Relaxed crystal structures

ScHf (P-6m2), relaxed in PBEsol:
{"group": "P-6m2", "cell": {"a": 3.197, "c": 5.023}, "sites": [["Sc", "1a", 0, 0, 0], ["Hf", "1d", "1/3", "2/3", 0.5]]}

Sr3Ga4 (Immm), relaxed in r2SCAN:
{"group": "Immm", "cell": {"a": 4.363, "b": 4.769, "c": 19.4}, "sites": [["Sr", "2a", 0, 0, 0], ["Sr", "4j", 0.5, 0, 0.1827], ["Ga", "4i", 0, 0, 0.4352], ["Ga", "4j", 0.5, 0, 0.3677]]}

Ti3Pd7 (C2/m), relaxed in r2SCAN:
{"group": "C2/m", "cell": {"a": 14.153, "b": 3.911, "c": 5.516, "beta": 102.21}, "sites": [["Ti", "2a", 0, 0, 0], ["Ti", "4i", 0.1942, 0, 0.6209], ["Pd", "2c", 0, 0, 0.5], ["Pd", "4i", 0.201, 0, 0.1176], ["Pd", "4i", 0.3958, 0, 0.6875], ["Pd", "4i", 0.4038, 0, 0.1924]]}

Ti3Pd7 (P4/mmm), relaxed in r2SCAN:
{"group": "P4/mmm", "cell": {"a": 3.258, "c": 14.303}, "sites": [["Ti", "1a", 0, 0, 0], ["Pd", "2h", 0.5, 0.5, 0.0952], ["Pd", "2g", 0, 0, 0.2062], ["Ti", "2h", 0.5, 0.5, 0.3012], ["Pd", "2g", 0, 0, 0.3955], ["Pd", "1d", 0.5, 0.5, 0.5]]}

Ti3Pd7 (Pmmm), relaxed in r2SCAN:
{"group": "Pmmm", "cell": {"a": 3.467, "b": 3.065, "c": 14.242}, "sites": [["Ti", "1a", 0, 0, 0], ["Pd", "2t", 0.5, 0.5, 0.0958], ["Pd", "2q", 0, 0, 0.2056], ["Ti", "2t", 0.5, 0.5, 0.3011], ["Pd", "2q", 0, 0, 0.396], ["Pd", "1h", 0.5, 0.5, 0.5]]}

Zr5Bi (P-62m), relaxed in r2SCAN:
{"group": "P-62m", "cell": {"a": 5.578, "c": 5.212}, "sites": [["Bi", "1a", 0, 0, 0], ["Zr", "2c", "1/3", "2/3", 0], ["Zr", "3g", 0.3203, 0, 0.5]]}

Zr5Bi (C2/m), relaxed in r2SCAN:
{"group": "C2/m", "cell": {"a": 5.569, "b": 9.615, "c": 5.571, "beta": 109.81}, "sites": [["Bi", "2a", 0, 0, 0], ["Zr", "4g", 0, 0.3339, 0], ["Zr", "2d", 0, 0.5, 0.5], ["Zr", "4h", 0, 0.1603, 0.5]]}
